Relaxed crystal structures

ZrO(NO3)2 (P-31c), relaxed in r2SCAN+rVV10:
{"group": "P-31c", "cell": {"a": 5.849, "c": 7.991}, "sites": [["Zr", "2b", 0, 0, 0], ["N", "4f", "1/3", "2/3", 0.0748], ["O", "2a", 0, 0, 0.25], ["O", "12i", 0.1448, 0.4354, 0.0797]]}

ZrO(NO3)2 (P21), relaxed in r2SCAN+rVV10:
{"group": "P2_1", "cell": {"a": 8.639, "b": 3.971, "c": 8.048, "beta": 97.38}, "sites": [["Zr", "2a", 0.145, 0, 0.0659], ["O", "2a", -0.0996, 0.0018, -0.022], ["O", "2a", 0.0434, 0.1066, 0.29], ["O", "2a", -0.1511, 0.4587, 0.2097], ["N", "2a", -0.0867, 0.246, 0.3163], ["O", "2a", -0.1418, 0.1814, 0.4411], ["O", "2a", 0.3323, -0.1802, 0.2624], ["O", "2a", 0.3944, 0.1365, 0.0635], ["N", "2a", 0.4439, -0.0338, 0.1974], ["O", "2a", 0.5774, -0.0533, 0.2537]]}

ZrO(NO3)2 (R-3), relaxed in r2SCAN+rVV10:
{"group": "R-3", "cell": {"a": 11.824, "c": 20.605}, "sites": [["Zr", "18f", 0.161, -0.039, 0.0615], ["O", "18f", 0.1364, -0.0285, -0.0446], ["O", "18f", 0.367, 0.0618, 0.0443], ["O", "18f", 0.3946, 0.1912, -0.0376], ["N", "18f", 0.4432, 0.1438, 0.001], ["O", "18f", 0.5553, 0.1732, -0.0016], ["O", "18f", 0.175, 0.0508, 0.1587], ["O", "18f", 0.2001, -0.1167, 0.1533], ["N", "18f", 0.208, -0.0245, 0.1893], ["O", "18f", 0.2443, -0.0069, 0.2441]]}

ZrO(NO3)2 (P21/c), relaxed in r2SCAN+rVV10:
{"group": "P2_1/c", "cell": {"a": 3.958, "b": 8.505, "c": 7.514, "beta": 103.44}, "sites": [["Zr", "2a", 0, 0, 0], ["O", "2b", 0.5, 0, 0], ["N", "4e", 0.043, 0.3053, -0.123], ["O", "4e", 0.1106, 0.43, -0.1946], ["O", "4e", 0.1908, 0.2718, 0.0372], ["O", "4e", -0.1706, 0.2066, -0.209]]}

ZrO(NO3)2 (Pbcn), relaxed in r2SCAN+rVV10:
{"group": "Pbcn", "cell": {"a": 8.699, "b": 9.105, "c": 5.885}, "sites": [["Zr", "4c", 0, 0.1377, 0.25], ["O", "4a", 0, 0, 0], ["N", "8d", -0.1359, 0.3524, 0.5121], ["O", "8d", -0.208, 0.438, 0.6296], ["O", "8d", 0.0078, 0.3459, 0.5041], ["O", "8d", -0.2059, 0.2584, 0.3856]]}

ZrO(NO3)2 (Pna21), relaxed in r2SCAN+rVV10:
{"group": "Pna2_1", "cell": {"a": 5.914, "b": 8.824, "c": 9.304}, "sites": [["Zr", "4a", 0.1727, 0.1161, 0], ["N", "4a", -0.0259, 0.5975, 0.0862], ["N", "4a", 0.0093, 0.0982, 0.3158], ["O", "4a", 0.0482, 0.4355, 0.4534], ["O", "4a", 0.0347, 0.1095, 0.4477], ["O", "4a", 0.1217, 0.7774, 0.4695], ["O", "4a", 0.1559, 0.4817, 0.6691], ["O", "4a", 0.1033, 0.0134, 0.769], ["O", "4a", 0.0912, 0.1932, 0.2314], ["O", "4a", 0.101, 0.6902, 0.1332]]}

ZrO(NO3)2 (P21/m), relaxed in r2SCAN+rVV10:
{"group": "P2_1/m", "cell": {"a": 7.808, "b": 4.023, "c": 8.728, "beta": 107.73}, "sites": [["Zr", "2e", 0.1592, 0.25, 0.4783], ["N", "2e", 0.1381, 0.25, 0.1691], ["N", "2e", 0.4307, 0.25, 0.7507], ["O", "2e", 0.1362, 0.25, 0.0328], ["O", "2e", 0.2653, 0.25, 0.7479], ["O", "2e", 0.2872, 0.25, 0.2892], ["O", "2e", 0.4474, 0.25, 0.6058], ["O", "2e", 0.5553, 0.25, 0.8695], ["O", "2e", 0.8968, 0.25, 0.5143], ["O", "2e", 0.998, 0.25, 0.2169]]}

ZrO(NO3)2 (Pnma), relaxed in r2SCAN+rVV10:
{"group": "Pnma", "cell": {"a": 7.828, "b": 4.024, "c": 16.076}, "sites": [["Zr", "4c", 0.1663, 0.25, -0.0115], ["N", "4c", 0.2507, 0.25, -0.1714], ["N", "4c", 0.3464, 0.25, 0.1288], ["O", "4c", 0.2954, 0.25, -0.2417], ["O", "4c", 0.1824, 0.25, 0.1281], ["O", "4c", 0.3585, 0.25, -0.1091], ["O", "4c", 0.4111, 0.25, 0.0538], ["O", "4c", 0.4316, 0.25, 0.1899], ["O", "4c", -0.1077, 0.25, 0.0075], ["O", "4c", 0.0946, 0.25, -0.1467]]}

ZrO(NO3)2 (Pc), relaxed in r2SCAN+rVV10:
{"group": "Pc", "cell": {"a": 3.831, "b": 8.753, "c": 8.462, "beta": 96.98}, "sites": [["Zr", "2a", 0, -0.1484, 0.04], ["O", "2a", 0.5121, -0.1127, 0.0759], ["N", "2a", 0.0448, 0.1314, -0.1161], ["O", "2a", 0.0835, 0.2442, -0.2008], ["O", "2a", 0.0275, 0.1362, 0.0277], ["O", "2a", 0.019, 0.0001, -0.1847], ["N", "2a", -0.1981, -0.4085, -0.1008], ["O", "2a", -0.1745, -0.7185, 0.3227], ["O", "2a", -0.3617, -0.5159, -0.154], ["O", "2a", -0.0343, -0.4022, 0.0418]]}

ZrO(NO3)2 (C2/c), relaxed in r2SCAN+rVV10:
{"group": "C2/c", "cell": {"a": 13.196, "b": 10.594, "c": 7.889, "beta": 105.76}, "sites": [["Zr", "8f", -0.1045, -0.0118, 0.0814], ["O", "8f", 0.0633, -0.013, 0.1486], ["O", "8f", -0.0677, 0.1907, 0.1308], ["N", "4e", 0, 0.252, 0.25], ["O", "4e", 0, 0.3648, 0.25], ["O", "8f", -0.0645, -0.2112, 0.1253], ["N", "4e", 0, -0.2716, 0.25], ["O", "4e", 0, -0.3846, 0.25], ["O", "8f", -0.2481, 0.0707, 0.1229], ["O", "8f", -0.237, 0.1098, 0.3993], ["N", "8f", -0.2522, 0.1509, 0.2426], ["O", "8f", -0.2734, 0.2598, 0.2073]]}

ZrO(NO3)2 (R-3), relaxed in r2SCAN+rVV10:
{"group": "R-3", "cell": {"a": 11.727, "c": 21.313}, "sites": [["Zr", "18f", 0.1789, -0.0083, 0.0598], ["O", "18f", 0.1561, -0.0031, -0.0423], ["O", "18f", 0.1834, 0.0779, 0.1521], ["O", "18f", 0.1856, -0.1042, 0.1525], ["N", "18f", 0.1963, -0.0088, 0.1855], ["O", "18f", 0.218, 0.0046, 0.2403], ["O", "18f", 0.3796, 0.0314, 0.0581], ["O", "18f", 0.2276, -0.1642, 0.0326], ["N", "18f", 0.3508, -0.0888, 0.0432], ["O", "18f", 0.4305, -0.1224, 0.0407]]}

ZrO(NO3)2 (P-1), relaxed in r2SCAN+rVV10:
{"group": "P-1", "cell": {"a": 6.678, "b": 7.802, "c": 10.037, "alpha": 106.27, "beta": 103.8, "gamma": 98.6}, "sites": [["Zr", "2i", 0.1255, 0.1859, 0.1346], ["Zr", "2i", 0.2097, 0.6801, 0.1006], ["N", "2i", 0.1576, 0.786, 0.3646], ["N", "2i", 0.2244, 0.2963, 0.4255], ["N", "2i", 0.3085, 0.0499, 0.8535], ["N", "2i", 0.4375, 0.5671, 0.8404], ["O", "2i", 0.0033, 0.7463, 0.2471], ["O", "2i", 0.0885, 0.4119, 0.0705], ["O", "2i", 0.1326, 0.912, 0.0557], ["O", "2i", 0.1402, 0.388, 0.3476], ["O", "2i", 0.1433, 0.8414, 0.4838], ["O", "2i", 0.1596, 0.9111, 0.7886], ["O", "2i", 0.2566, 0.1459, 0.349], ["O", "2i", 0.2679, 0.3454, 0.5544], ["O", "2i", 0.2928, 0.6233, 0.886], ["O", "2i", 0.3036, 0.1705, 0.9645], ["O", "2i", 0.3325, 0.7602, 0.3373], ["O", "2i", 0.4642, 0.0697, 0.8074], ["O", "2i", 0.4736, 0.3479, 0.226], ["O", "2i", 0.4854, 0.4265, 0.8599]]}
